Relaxed structures from a DFT study of a free-standing 2.28 nm thick (100) film of Rh (Fm-3m); 12 atomic layers

They can include metastable forms, forms that only their symmetry keeps from distorting, and reference structures, such as a clean host or a free molecule. Many lattices were held, and may come from another functional.

A film (12 Rh atoms), relaxed in PBEsol:
12
Lattice="2.6902 0 0 0 2.6902 0 0 0 35.9" pbc="T T F"
Rh 1.345 1.345 7.667
Rh 0 0 9.464
Rh 1.345 1.345 11.353
Rh 0 0 13.244
Rh 1.345 1.345 15.124
Rh 0 0 17.004
Rh 1.345 1.345 18.896
Rh 0 0 20.776
Rh 1.345 1.345 22.656
Rh 0 0 24.547
Rh 1.345 1.345 26.436
Rh 0 0 28.233

A film (12 Rh atoms), relaxed in r2SCAN:
12
Lattice="2.6902 0 0 0 2.6902 0 0 0 35.9" pbc="T T F"
Rh 1.345 1.345 7.555
Rh 0 0 9.377
Rh 1.345 1.345 11.283
Rh 0 0 13.197
Rh 1.345 1.345 15.096
Rh 0 0 16.995
Rh 1.345 1.345 18.905
Rh 0 0 20.804
Rh 1.345 1.345 22.703
Rh 0 0 24.617
Rh 1.345 1.345 26.523
Rh 0 0 28.345
